Relaxed structures from a DFT study of Sn on N's site at the I2 stacking fault on (0001) in InN (P63mc)

They can include metastable forms and reference structures, such as a clean host or a free molecule. Learned potentials proposed many of the starting structures, and made any amorphous part.

A guest at one site (In96N95Sn, charge -1), relaxed in r2SCAN:
192
Lattice="10.6427 -6.1446 0 0 12.2892 0 -1.7738 -1.0241 22.9259" pbc="T T T"
N 5.33 -3.077 2.121
N 8.86 -3.065 2.111
N -0.001 0 2.141
N 3.55 0 2.134
N 7.103 -0.004 2.123
N 1.774 3.075 2.134
N 5.331 3.078 2.107
N 8.859 3.068 2.121
N 7.086 6.139 2.121
N 0 6.155 2.121
N 3.548 6.154 2.123
N 1.775 9.206 2.111
In 8.853 -5.111 2.795
In 3.548 -2.065 2.796
In 7.093 -2.046 2.829
In 1.775 1.026 2.828
In 5.336 1.035 2.796
In 8.869 1.025 2.828
In -0.015 4.106 2.796
In 3.564 4.105 2.796
In 7.096 4.098 2.829
In 1.774 7.167 2.829
In 5.321 7.169 2.828
In 0 10.223 2.795
N 8.837 -5.101 4.949
N 3.547 -2.084 4.95
N 5.353 1.044 4.949
N -0.032 4.115 4.95
N 3.58 4.115 4.949
N 0 10.204 4.949
N 7.09 -2.045 4.991
N 1.774 1.025 5.012
N 8.869 1.025 4.99
N 7.099 4.099 4.991
N 1.774 7.164 4.991
N 5.321 7.169 4.99
In -0.056 -0.032 5.582
In 3.604 -0.031 5.584
In 1.774 3.138 5.584
In 5.322 -3.075 5.693
In 8.866 -3.07 5.69
In 7.098 0.002 5.692
In 5.324 3.075 5.692
In 8.868 3.069 5.693
In -0.003 6.147 5.693
In 3.55 6.147 5.692
In 7.092 6.147 5.693
In 1.774 9.214 5.69
N -0.082 -0.047 7.725
N 3.63 -0.046 7.726
N 1.774 3.167 7.727
N 5.32 -3.072 7.852
N 8.869 -3.072 7.856
N 7.096 0.002 7.852
N 5.321 3.073 7.857
N 8.87 3.071 7.852
N -0.001 6.144 7.852
N 3.549 6.145 7.852
N 7.094 6.147 7.852
N 1.774 9.217 7.856
In 1.773 1.024 8.094
In 8.869 1.024 8.548
In 5.321 7.17 8.548
In 8.875 -5.119 8.568
In 3.543 -2.042 8.568
In 7.09 -2.044 8.556
In 5.316 1.026 8.57
In 0.002 4.09 8.568
In 3.546 4.092 8.57
In 7.1 4.1 8.557
In 1.774 7.163 8.556
In 0.003 10.246 8.568
N 8.717 -5.105 10.74
N 3.604 -2.178 10.741
N 7.053 -2.023 10.729
Sn 1.779 1.028 10.696
N 5.475 1.041 10.741
N 8.871 1.021 10.711
N 7.137 4.122 10.73
N -0.085 4.212 10.741
N 3.638 4.222 10.741
N 1.774 7.12 10.729
N 5.319 7.174 10.711
N -0.063 10.103 10.74
In 5.278 -0.997 11.44
In 1.775 5.071 11.44
In 8.911 5.146 11.44
In 7 -4.046 11.452
In 8.783 -0.97 11.451
In 7.192 2.097 11.451
In 5.411 5.181 11.451
In -0.005 8.087 11.451
In 3.55 8.092 11.451
In 1.767 -1.398 11.586
In -0.328 2.23 11.586
In 3.877 2.239 11.583
N 7.065 -4.071 13.633
N 5.308 -1.016 13.621
N 8.834 -1.01 13.632
N 7.127 2.073 13.633
N 1.774 5.105 13.621
N 5.358 5.136 13.633
N 8.883 5.13 13.62
N 0.006 8.155 13.633
N 3.542 8.156 13.632
N 1.773 -1.12 13.755
N -0.084 2.097 13.755
N 3.633 2.098 13.755
In 5.286 -3.062 14.325
In 0.012 0.008 14.314
In 3.535 0.009 14.31
In 7.07 0.027 14.324
In 1.775 3.058 14.311
In 8.906 3.083 14.325
In -0.01 6.11 14.325
In 3.558 6.11 14.324
In 7.122 6.172 14.325
In 8.792 -3.027 14.405
In 5.399 3.118 14.405
In 1.774 9.129 14.405
N 5.31 -3.07 16.497
N 0.001 0.001 16.494
N 3.545 0.002 16.491
N 7.087 0.01 16.495
N 1.773 3.071 16.491
N 8.882 3.076 16.496
N -0.004 6.135 16.497
N 3.552 6.134 16.495
N 7.105 6.155 16.496
N 8.843 -3.057 16.557
N 5.348 3.089 16.557
N 1.773 9.187 16.557
In 7.076 -4.095 17.205
In 1.774 -1.027 17.167
In 5.314 -1.018 17.179
In 8.858 -1.007 17.202
In -0.004 2.051 17.167
In 3.551 2.051 17.165
In 7.116 2.05 17.201
In 1.774 5.112 17.179
In 5.333 5.139 17.201
In 8.877 5.126 17.184
In -0.009 8.177 17.205
In 3.556 8.176 17.202
N 1.773 -1.024 19.342
N 5.321 -1.022 19.347
N -0.001 2.048 19.342
N 3.547 2.049 19.341
N 1.774 5.12 19.347
N 7.09 -4.098 19.368
N 8.866 -1.018 19.363
N 7.104 2.048 19.363
N 5.325 5.129 19.363
N 8.87 5.121 19.353
N -0.004 8.19 19.368
N 3.55 8.188 19.363
In 5.318 -3.067 20.041
In 8.872 -3.072 20.031
In 0.003 0.003 20.032
In 3.544 0.002 20.028
In 7.091 0.001 20.043
In 1.773 3.07 20.028
In 5.321 3.073 20.022
In 8.87 3.078 20.05
In 0.002 6.14 20.041
In 3.545 6.141 20.043
In 7.1 6.144 20.05
In 1.775 9.22 20.031
N 5.319 -3.069 22.2
N 8.871 -3.07 22.2
N 0.001 0.001 22.201
N 3.547 -0.001 22.197
N 7.093 0.001 22.203
N 1.772 3.073 22.197
N 5.323 3.074 22.187
N 8.868 3.076 22.213
N 0.001 6.141 22.2
N 3.546 6.144 22.203
N 7.097 6.143 22.213
N 1.776 9.219 22.2
In 7.092 -4.091 22.879
In -1.77 -1.021 22.899
In 1.774 -1.023 22.891
In 5.322 -1.024 22.889
In 8.868 -1.02 22.887
In 0.001 2.049 22.891
In 7.089 2.048 22.887
In 3.551 2.051 22.873
In 1.774 5.122 22.889
In 5.318 5.116 22.887
In 0.002 8.189 22.879
In 3.55 8.191 22.887

A guest at one site (In96N95Sn, charge -1), relaxed in r2SCAN:
192
Lattice="10.6427 -6.1446 0 0 12.2892 0 -1.7738 -1.0241 22.9259" pbc="T T T"
N 5.316 -3.067 2.141
N 8.865 -3.068 2.138
N 3.545 0.004 2.134
N 7.091 0.004 2.133
N 1.769 3.08 2.134
N 5.318 3.078 2.126
N 8.861 3.078 2.123
N -0.004 6.149 2.141
N 7.09 6.146 2.123
N 3.542 6.15 2.133
N 1.769 9.223 2.138
N -0.009 0.003 2.151
In 8.855 -5.115 2.823
In 3.542 -2.045 2.825
In 7.091 -2.046 2.823
In 1.77 1.03 2.818
In 5.319 1.03 2.818
In 8.866 1.033 2.817
In -0.007 4.102 2.825
In 3.545 4.102 2.818
In 7.093 4.103 2.819
In 1.767 7.176 2.823
In 5.321 7.173 2.817
In -0.009 10.237 2.823
N 8.849 -5.112 4.981
N 3.542 -2.053 4.985
N 7.093 -2.056 4.981
N 1.763 1.025 4.983
N 5.324 1.026 4.982
N 8.876 1.034 4.977
N -0.013 4.105 4.985
N 3.544 4.109 4.982
N 7.098 4.106 4.98
N 1.76 7.182 4.981
N 5.327 7.181 4.977
N -0.009 10.231 4.981
In -0.025 -0.007 5.645
In 7.111 -0.006 5.648
In 3.544 6.173 5.648
In 5.319 -3.066 5.69
In 8.865 -3.071 5.692
In 3.543 -0.003 5.658
In 1.762 3.081 5.658
In 5.324 3.082 5.658
In 8.861 3.073 5.692
In 7.086 6.149 5.692
In -0.002 6.15 5.69
In 1.767 9.224 5.692
N -0.053 -0.023 7.795
N 3.543 0 7.817
N 7.138 -0.023 7.796
N 1.766 3.079 7.817
N 5.321 3.079 7.816
N 3.543 6.205 7.796
N 5.319 -3.056 7.853
N 8.873 -3.076 7.854
N 8.854 3.068 7.854
N 0.007 6.146 7.853
N 7.078 6.145 7.854
N 1.766 9.234 7.854
In 1.721 1.001 8.436
In 5.364 1.002 8.437
In 3.543 4.156 8.437
In 8.857 -5.125 8.555
In 3.543 -2.035 8.561
In 7.101 -2.045 8.555
In 8.871 1.02 8.556
In 0.003 4.097 8.561
In 7.083 4.097 8.563
In 1.773 7.184 8.555
In 5.312 7.184 8.556
In -0.017 10.244 8.555
N 1.691 0.984 10.582
N 5.393 0.985 10.583
N 3.543 4.19 10.583
N 8.862 -5.122 10.72
N 3.543 -2.04 10.733
N 7.095 -2.041 10.721
N 8.865 1.023 10.721
N -0.002 4.099 10.733
N 7.087 4.099 10.734
N 1.773 7.176 10.721
N 5.312 7.177 10.721
N -0.011 10.247 10.72
In 3.542 2.052 10.983
In 7.09 -4.091 11.416
In 1.769 -1.012 11.437
In 5.316 -1.011 11.437
In 8.864 -1.019 11.442
In 0.002 2.049 11.437
In 7.083 2.049 11.439
In 1.776 5.12 11.437
In 5.309 5.121 11.439
In 8.864 5.125 11.443
In -0.005 8.197 11.416
In 3.543 8.197 11.442
N 7.088 -4.088 13.578
N 1.698 -1.155 13.61
N 5.381 -1.148 13.611
N 8.827 -0.998 13.619
N -0.158 2.059 13.61
Sn 3.547 2.056 13.568
N 7.244 2.06 13.611
N 8.901 5.146 13.619
N 1.69 5.246 13.611
N 5.399 5.255 13.611
N -0.003 8.194 13.578
N 3.542 8.155 13.619
In 5.327 -3.164 14.324
In 8.77 -3.029 14.325
In 0.035 0.028 14.325
In 7.049 0.03 14.325
In 8.959 3.115 14.324
In 3.544 6.101 14.325
In -0.083 6.207 14.324
In 7.17 6.213 14.324
In 1.756 9.121 14.325
In 3.536 -0.376 14.44
In 1.435 3.262 14.44
In 5.65 3.27 14.438
N 5.32 -3.085 16.499
N 8.846 -3.062 16.5
N -0.004 0.006 16.502
N 7.088 0.006 16.503
N 8.883 3.083 16.499
N 3.542 6.148 16.502
N -0.019 6.161 16.499
N 7.104 6.163 16.499
N 1.765 9.204 16.5
N 3.541 -0.085 16.601
N 1.69 3.121 16.601
N 5.395 3.123 16.603
In 3.543 2.053 17.059
In 7.09 -4.091 17.209
In 1.736 -1.047 17.231
In 5.347 -1.047 17.229
In 8.863 -1.019 17.191
In -0.045 2.039 17.231
In 7.131 2.04 17.229
In 8.865 5.126 17.191
In 1.76 5.166 17.229
In 5.325 5.167 17.229
In -0.005 8.197 17.209
In 3.542 8.197 17.191
N 3.541 2.053 19.277
N 7.09 -4.091 19.373
N 1.752 -1.028 19.392
N 5.331 -1.028 19.39
N 8.866 -1.021 19.361
N -0.021 2.044 19.392
N 7.107 2.044 19.391
N 1.768 5.143 19.39
N 5.317 5.145 19.391
N 8.862 5.124 19.361
N -0.005 8.198 19.373
N 3.542 8.201 19.361
In 3.542 0.018 20.007
In 1.78 3.07 20.007
In 5.304 3.07 20.002
In 5.314 -3.074 20.061
In 8.859 -3.062 20.061
In -0.015 0 20.07
In 7.098 -0.001 20.065
In 8.869 3.083 20.061
In -0.012 6.151 20.061
In 3.542 6.16 20.065
In 7.098 6.151 20.061
In 1.771 9.215 20.061
N 5.315 -3.07 22.223
N 8.862 -3.065 22.223
N -0.008 0.003 22.232
N 3.543 0.009 22.187
N 7.092 0.003 22.226
N 1.772 3.075 22.187
N 5.311 3.074 22.181
N 8.866 3.081 22.223
N 7.094 6.149 22.223
N -0.008 6.15 22.223
N 3.541 6.152 22.226
N 1.77 9.219 22.223
In 8.863 -7.164 22.915
In 3.542 -4.092 22.908
In 7.09 -4.092 22.904
In 1.776 -1.016 22.892
In 5.31 -1.016 22.891
In 8.863 -1.019 22.908
In 0.001 2.058 22.892
In 3.543 2.053 22.883
In 7.083 2.058 22.885
In 1.768 5.118 22.891
In 5.316 5.117 22.885
In -0.005 8.198 22.904

A guest at one site (In96N95Sn, charge -1), relaxed in r2SCAN:
192
Lattice="10.6427 -6.1446 0 0 12.2892 0 -1.7738 -1.0241 22.9259" pbc="T T T"
N 5.318 -3.071 2.142
N 8.866 -3.034 2.095
N 0 -0.001 2.141
N 3.583 -0.018 2.094
N 7.094 -0.001 2.138
N 1.776 3.111 2.094
N 5.323 3.073 2.141
N 8.835 3.05 2.095
N 0 6.141 2.142
N 3.547 6.144 2.138
N 7.06 6.126 2.095
N 1.806 9.195 2.095
In 8.816 -5.091 2.716
In 1.827 1.054 2.714
In -0.001 10.18 2.716
In 3.542 -2.046 2.845
In 7.091 -2.046 2.841
In 5.326 1.025 2.84
In 8.868 1.018 2.839
In 0 4.09 2.845
In 3.551 4.099 2.84
In 7.099 4.099 2.845
In 1.774 7.163 2.841
In 5.316 7.17 2.839
N 1.85 1.068 4.85
N 8.793 -5.078 4.852
N -0.001 10.154 4.852
N 3.521 -2.033 5.015
N 7.083 -2.049 5.001
N 5.328 1.033 5
N 8.874 1.013 4.999
N 0 4.066 5.015
N 3.559 4.097 5
N 7.121 4.111 5.015
N 1.768 7.159 5.001
N 5.314 7.178 4.999
In 0.001 0 5.242
In 5.301 -3.062 5.7
In 8.852 -3.096 5.71
In 3.537 0.026 5.711
In 7.095 -0.001 5.692
In 1.791 3.05 5.711
In 5.34 3.083 5.701
In 8.896 3.067 5.711
In -0.001 6.122 5.7
In 3.547 6.145 5.692
In 7.105 6.17 5.711
In 1.745 9.214 5.71
Sn 0.002 0.001 7.848
N 5.267 -3.043 7.868
N 8.773 -2.97 7.878
N 3.696 0.029 7.877
N 7.097 -0.006 7.851
N 8.818 2.928 7.877
N 5.373 3.102 7.868
N 1.873 3.185 7.877
N -0.001 6.082 7.868
N 3.544 6.148 7.851
N 6.945 6.172 7.877
N 1.815 9.082 7.878
In 3.489 -2.014 8.558
In 7.002 -1.999 8.583
In 8.867 0.912 8.585
In 5.418 1.077 8.583
In 0.001 4.028 8.558
In 7.151 4.128 8.558
In 3.642 4.153 8.583
In 1.77 7.063 8.583
In 5.223 7.223 8.584
In 8.54 -4.941 8.743
In 2.099 1.212 8.74
In -0.009 9.866 8.744
N 3.526 -2.037 10.742
N -0.001 4.071 10.742
N 7.116 4.108 10.742
N 7.057 -2.037 10.764
N 5.353 1.05 10.764
N 8.876 0.983 10.766
N 3.586 4.11 10.764
N 1.765 7.13 10.764
N 5.29 7.195 10.766
N 8.783 -5.073 10.903
N 1.86 1.074 10.904
N -0.001 10.143 10.904
In 7.014 -4.051 11.548
In 8.862 -1.065 11.453
In 1.761 -1.017 11.462
In 5.29 -0.999 11.451
In 0 2.033 11.462
In 3.629 2.095 11.548
In 7.132 2.062 11.454
In 1.78 5.081 11.451
In 5.352 5.145 11.454
In 8.879 5.126 11.466
In -0.001 8.099 11.549
In 3.509 8.207 11.453
N 1.773 -1.025 13.647
N 5.31 -1.015 13.629
N 8.865 -1.04 13.631
N -0.001 2.047 13.647
N 7.109 2.053 13.631
N 1.776 5.105 13.629
N 5.333 5.13 13.631
N 3.532 8.197 13.631
N 7.062 -4.079 13.705
N 3.581 2.067 13.705
N 8.867 5.119 13.65
N -0.001 8.155 13.705
In 8.867 -3.082 14.34
In -0.001 -0.001 14.336
In 3.541 0.004 14.336
In 7.094 0 14.315
In 1.774 3.064 14.336
In 8.876 3.074 14.342
In 3.547 6.143 14.315
In 7.1 6.149 14.342
In 1.765 9.219 14.34
In 5.287 -3.053 14.351
In 5.356 3.092 14.354
In 0 6.105 14.351
N 5.31 -3.066 16.511
N 8.868 -3.076 16.506
N -0.002 -0.001 16.504
N 3.545 -0.001 16.501
N 7.094 0.001 16.484
N 1.772 3.07 16.501
N 5.334 3.079 16.516
N 8.869 3.073 16.508
N 0 6.131 16.511
N 3.548 6.142 16.484
N 7.096 6.144 16.508
N 1.77 9.217 16.506
In 7.088 -4.094 17.181
In 1.773 -1.023 17.189
In 5.321 -1.018 17.185
In 8.862 -1.027 17.183
In 0.001 2.046 17.189
In 3.551 2.05 17.172
In 7.102 2.043 17.192
In 1.779 5.116 17.185
In 5.32 5.128 17.192
In 8.869 5.12 17.193
In -0.001 8.185 17.181
In 3.542 8.188 17.183
N 7.09 -4.096 19.348
N 5.322 -1.022 19.346
N 8.866 -1.023 19.342
N 3.547 2.047 19.335
N 1.776 5.119 19.346
N -0.002 8.188 19.348
N 3.547 8.189 19.342
N 1.775 -1.022 19.354
N 0.002 2.047 19.354
N 7.098 2.043 19.355
N 5.318 5.125 19.355
N 8.868 5.12 19.359
In 5.314 -3.07 20.032
In 8.867 -3.07 20.025
In 0.001 0 20.042
In 3.552 0.005 20.034
In 7.095 -0.007 20.041
In 1.78 3.073 20.034
In 5.317 3.069 20.023
In 8.87 3.069 20.041
In -0.001 6.137 20.032
In 3.542 6.147 20.041
In 7.093 6.147 20.041
In 1.775 9.213 20.024
N 5.309 -3.067 22.193
N 8.868 -3.063 22.182
N 0.004 0.002 22.209
N 3.558 0.007 22.194
N 7.095 -0.013 22.199
N 1.785 3.077 22.194
N 5.312 3.066 22.18
N 8.869 3.066 22.209
N -0.001 6.131 22.193
N 7.09 6.147 22.209
N 3.536 6.151 22.199
N 1.782 9.211 22.182
In 7.093 -4.076 22.868
In 1.792 -1.034 22.867
In 5.32 -1.025 22.904
In 8.869 -1.026 22.905
In 3.548 2.048 22.905
In 7.078 2.037 22.868
In 0.001 2.068 22.867
In 1.772 5.119 22.904
In 5.303 5.11 22.868
In 8.868 5.12 22.888
In 0.016 8.18 22.868
In 3.546 8.193 22.905

A guest at one site (In96N95Sn, charge -1), relaxed in r2SCAN:
192
Lattice="10.6427 -6.1446 0 0 12.2892 0 -1.7738 -1.0241 22.9259" pbc="T T T"
In 5.334 -3.074 0.011
In 8.862 -3.066 0.019
In 7.105 -0.006 0.008
In 5.334 3.078 0.019
In 8.862 3.07 0.012
In 7.091 6.138 0.011
In 0.005 6.154 0.011
In 3.548 6.154 0.008
In 1.777 9.206 0.019
N 0.005 0.002 2.135
N 3.548 0.001 2.134
N 1.776 3.071 2.134
N 5.33 -3.073 2.173
N 8.869 -3.069 2.18
N 7.101 -0.003 2.168
N 5.325 3.073 2.179
N 8.865 3.072 2.174
N 3.548 6.15 2.168
N 7.093 6.14 2.174
N 0.004 6.151 2.173
N 1.778 9.214 2.18
In 8.876 -5.124 2.837
In 3.554 -2.041 2.84
In 1.778 1.025 2.827
In 5.32 1.018 2.838
In 0.01 4.097 2.84
In 3.543 4.097 2.838
In 0.001 10.248 2.837
In 7.098 -2.045 2.862
In 8.869 1.023 2.856
In 7.095 4.095 2.864
In 1.779 7.169 2.862
In 5.321 7.168 2.856
N 8.87 -5.12 5.003
N 3.557 -2.049 5.006
N 7.098 -2.042 5.019
N 1.779 1.026 4.994
N 5.326 1.019 5.001
N 8.866 1.022 5.015
N 0.005 4.103 5.006
N 3.547 4.102 5.001
N 7.091 4.093 5.024
N 1.782 7.166 5.019
N 5.319 7.166 5.015
N 0.002 10.24 5.002
In 5.33 -3.076 5.698
In 8.874 -3.069 5.688
In 0.005 0.002 5.682
In 3.553 0 5.688
In 7.095 0.003 5.717
In 1.778 3.075 5.688
In 5.31 3.065 5.692
In 8.871 3.07 5.694
In 3.55 6.141 5.717
In 7.095 6.146 5.694
In 0.002 6.153 5.698
In 1.78 9.218 5.688
N 8.875 -3.064 7.848
N 0.004 0.001 7.841
N 3.556 -0.006 7.847
N 1.774 3.08 7.847
N 1.786 9.216 7.848
N 5.349 -3.087 7.855
N 7.097 0.001 7.881
N 5.296 3.057 7.851
N 8.864 3.071 7.852
N 3.55 6.143 7.881
N 7.092 6.139 7.852
N 0.002 6.174 7.855
In 8.867 -5.117 8.522
In 3.574 -2.061 8.522
In 1.782 1.028 8.522
In 0.003 4.124 8.522
In 7.072 4.082 8.519
In 0.004 10.236 8.522
In 7.107 -2.051 8.574
In 5.316 1.019 8.576
In 8.87 1.033 8.576
In 3.541 4.092 8.576
In 1.778 7.178 8.574
In 5.33 7.163 8.576
N 8.869 -5.119 10.684
N 3.601 -2.077 10.675
N 7.114 -2.056 10.743
N 1.78 1.026 10.684
N 5.309 1.014 10.744
N 8.87 1.041 10.745
N 3.534 4.088 10.744
N 7.045 4.066 10.673
N 0.003 4.155 10.675
N 1.778 7.187 10.743
N 5.338 7.158 10.745
N 0.003 10.238 10.684
In 1.823 -1.051 11.31
In 0.003 2.102 11.31
In 8.823 5.093 11.308
In 5.334 -1.037 11.446
In 8.879 -1.011 11.446
In 7.082 2.047 11.446
In 1.77 5.135 11.446
In 5.315 5.107 11.446
In 3.566 8.192 11.446
In 7.115 -4.106 11.456
In 3.533 2.038 11.457
In 0.003 8.212 11.456
N 1.85 -1.066 13.449
N 0.003 2.132 13.449
N 8.797 5.077 13.447
N 7.125 -4.112 13.631
N 5.33 -1.041 13.612
N 8.883 -1.012 13.613
N 3.523 2.032 13.631
N 7.081 2.051 13.612
N 1.765 5.133 13.612
N 5.318 5.104 13.612
N 0.003 8.224 13.631
N 3.566 8.196 13.613
In 0.001 -0.001 13.867
In 5.348 -3.086 14.329
In 8.901 -3.071 14.322
In 3.538 -0.027 14.323
In 7.098 -0.001 14.303
In 1.747 3.075 14.323
In 5.301 3.058 14.329
In 8.855 3.096 14.323
In 3.55 6.145 14.303
In 7.11 6.117 14.323
In 0.003 6.172 14.329
In 1.793 9.242 14.322
N 5.374 -3.101 16.5
N 8.823 -2.939 16.491
Sn 0.001 -0.001 16.453
N 3.701 -0.023 16.49
N 7.101 -0.003 16.46
N 5.276 3.044 16.5
N 8.777 2.955 16.49
N 1.832 3.213 16.49
N 3.549 6.148 16.46
N 6.95 6.121 16.49
N 0.003 6.202 16.5
N 1.868 9.107 16.491
In 7.155 -4.131 17.186
In 5.421 -1.069 17.199
In 8.866 -0.923 17.198
In 3.495 2.016 17.185
In 7.013 1.987 17.198
In 5.229 5.077 17.198
In 1.786 5.226 17.199
In 3.635 8.137 17.198
In 0.002 8.259 17.186
In 2.105 -1.207 17.341
In 0.009 2.424 17.341
In 8.546 4.932 17.34
N 7.103 -4.1 19.368
N 5.342 -1.031 19.375
N 8.869 -1.005 19.373
N 3.546 2.046 19.368
N 7.083 2.036 19.374
N 1.78 5.14 19.375
N 5.306 5.114 19.374
N 0.003 8.199 19.368
N 3.565 8.181 19.373
N 1.854 -1.068 19.497
N 0.003 2.137 19.497
N 8.794 5.076 19.498
In 0.002 -0.001 19.953
In 5.329 -3.075 20.062
In 8.836 -3.042 20.108
In 3.595 0.017 20.108
In 7.099 0 20.082
In 8.863 3.026 20.109
In 1.813 3.102 20.108
In 5.32 3.07 20.062
In 3.551 6.145 20.082
In 0.002 6.15 20.062
In 7.054 6.16 20.109
In 1.785 9.171 20.108
N 5.323 -3.072 22.233
N 0.003 0 22.165
N 7.098 0.001 22.246
N 5.325 3.073 22.233
N 0.002 6.144 22.232
N 3.551 6.145 22.246
N 8.854 -3.061 22.268
N 3.568 0.01 22.268
N 1.794 3.083 22.268
N 8.871 3.052 22.27
N 7.079 6.155 22.27
N 1.777 9.197 22.268
In -1.762 -1.018 22.882
In 1.768 -1.019 22.882
In 0.003 2.038 22.882

A guest at one site (In96N95Sn, charge -1), relaxed in r2SCAN:
192
Lattice="10.6427 -6.1446 0 0 12.2892 0 -1.7738 -1.0241 22.9259" pbc="T T T"
Sn 0.003 0.002 2.075
N 7.097 -0.003 2.121
N 8.812 2.933 2.149
N 3.546 6.149 2.121
N 6.946 6.166 2.149
N 5.274 -3.045 2.153
N 8.78 -2.962 2.15
N 3.697 0.022 2.15
N 5.368 3.1 2.153
N 1.867 3.191 2.15
N 0 6.091 2.153
N 1.824 9.086 2.15
In 3.494 -2.015 2.844
In 0.001 4.035 2.844
In 7.148 4.127 2.843
In 7.012 -1.993 2.855
In 8.861 0.921 2.857
In 5.417 1.069 2.856
In 3.633 4.158 2.856
In 1.78 7.07 2.855
In 5.227 7.215 2.857
In 8.547 -4.942 2.993
In 2.094 1.209 2.991
In -0.006 9.874 2.993
N 3.544 -2.045 5.025
N 7.081 -2.037 5.031
N 5.34 1.033 5.031
N 8.867 1.007 5.032
N 0 4.093 5.025
N 3.564 4.11 5.032
N 7.099 4.1 5.025
N 1.776 7.152 5.031
N 5.305 7.177 5.032
N 8.795 -5.078 5.147
N 1.849 1.068 5.149
N -0.001 10.157 5.147
In 0.001 0.001 5.613
In 5.318 -3.069 5.722
In 7.096 0 5.738
In 5.326 3.076 5.722
In 0 6.141 5.722
In 3.548 6.146 5.738
In 8.862 -3.028 5.762
In 3.592 -0.014 5.762
In 8.833 3.045 5.764
In 1.783 3.119 5.762
In 7.053 6.129 5.764
In 1.808 9.19 5.762
N 0 0.001 7.822
N 5.324 -3.073 7.892
N 8.87 -3.054 7.921
N 3.566 -0.009 7.921
N 7.096 0 7.901
N 1.775 3.093 7.921
N 5.321 3.073 7.893
N 8.852 3.065 7.923
N 0 6.148 7.892
N 3.547 6.147 7.901
N 7.08 6.135 7.923
N 1.79 9.21 7.921
In 8.879 -5.125 8.545
In 1.765 1.02 8.539
In 0 10.253 8.545
In 3.557 -2.052 8.603
In 7.089 -2.046 8.594
In 5.329 1.029 8.594
In 8.87 1.019 8.595
In 0.001 4.107 8.603
In 3.555 4.101 8.594
In 7.086 4.092 8.609
In 1.772 7.164 8.594
In 5.317 7.174 8.595
N 8.873 -5.122 10.73
N 1.77 1.023 10.723
N 0 10.246 10.73
N 3.55 -2.048 10.769
N 7.093 -2.048 10.762
N 5.326 1.027 10.762
N 8.87 1.023 10.762
N 0.001 4.099 10.769
N 3.552 4.1 10.762
N 7.093 4.096 10.776
N 1.772 7.168 10.762
N 5.32 7.171 10.762
In 7.102 -4.101 11.443
In 1.769 -1.019 11.436
In 0.002 2.043 11.436
In 3.539 2.044 11.434
In 8.874 5.124 11.442
In -0.001 8.202 11.443
In 5.322 -1.022 11.455
In 8.868 -1.024 11.452
In 7.098 2.047 11.461
In 1.776 5.121 11.455
In 5.321 5.125 11.461
In 3.547 8.192 11.452
N 7.096 -4.098 13.615
N 1.774 -1.019 13.61
N 5.322 -1.023 13.619
N 8.869 -1.021 13.615
N 0.004 2.047 13.61
N 3.542 2.046 13.601
N 7.097 2.046 13.629
N 1.774 5.122 13.619
N 5.319 5.124 13.629
N 8.871 5.122 13.616
N -0.002 8.195 13.615
N 3.55 8.192 13.615
In 5.319 -3.071 14.308
In 8.872 -3.069 14.297
In 0.002 0.002 14.312
In 3.55 0.003 14.307
In 7.096 -0.006 14.316
In 1.777 3.074 14.307
In 5.313 3.068 14.299
In 8.87 3.075 14.315
In 0 6.143 14.308
In 3.542 6.149 14.316
In 7.097 6.145 14.315
In 1.778 9.219 14.297
N 5.311 -3.066 16.467
N 8.87 -3.061 16.453
N 0.005 0.004 16.479
N 3.558 0.008 16.466
N 7.096 -0.013 16.473
N 1.785 3.079 16.466
N 5.31 3.066 16.454
N 8.869 3.068 16.482
N 0 6.134 16.467
N 7.091 6.148 16.482
N 3.536 6.153 16.473
N 1.783 9.213 16.453
In 7.095 -4.074 17.14
In 1.793 -1.033 17.139
In 7.077 2.038 17.139
In 0.002 2.07 17.139
In 5.303 5.111 17.139
In 0.019 8.183 17.14
In 5.32 -1.024 17.179
In 8.87 -1.024 17.178
In 3.546 2.048 17.179
In 1.773 5.121 17.179
In 8.87 5.122 17.163
In 3.548 8.195 17.178
N 7.094 -4.053 19.292
N 1.812 -1.043 19.291
N 5.321 -1.024 19.34
N 8.87 -1.025 19.34
N 3.548 2.049 19.34
N 7.059 2.026 19.291
N 0.002 2.091 19.291
N 1.773 5.121 19.34
N 5.284 5.101 19.291
N 8.87 5.122 19.343
N 0.036 8.171 19.292
N 3.546 8.195 19.34
In 0.058 0.034 19.908
In 8.869 3.006 19.907
In 7.037 6.178 19.907
In 5.317 -3.069 20.042
In 8.869 -3.075 20.044
In 3.552 0.003 20.042
In 7.095 -0.005 20.04
In 1.778 3.076 20.042
In 5.324 3.075 20.043
In 0 6.14 20.042
In 3.543 6.148 20.04
In 1.771 9.22 20.044
N 0.081 0.048 22.041
N 8.869 2.98 22.042
N 7.015 6.191 22.042
N 5.31 -3.073 22.202
N 8.869 -3.098 22.213
N 3.553 0.011 22.202
N 7.102 -0.009 22.201
N 1.785 3.073 22.202
N 5.344 3.086 22.213
N -0.007 6.136 22.202
N 3.542 6.156 22.201
N 1.751 9.231 22.213
In 8.869 5.121 22.404
In 3.53 -4.086 22.907
In 7.082 -4.119 22.909
In 1.761 -1 22.91
In 5.322 -1.024 22.89
In 8.869 -1.044 22.907
In 0.014 2.026 22.91
In 7.121 2.048 22.908
In 3.565 2.059 22.908
In 1.774 5.122 22.89
In 5.333 5.144 22.908
In -0.027 8.194 22.909
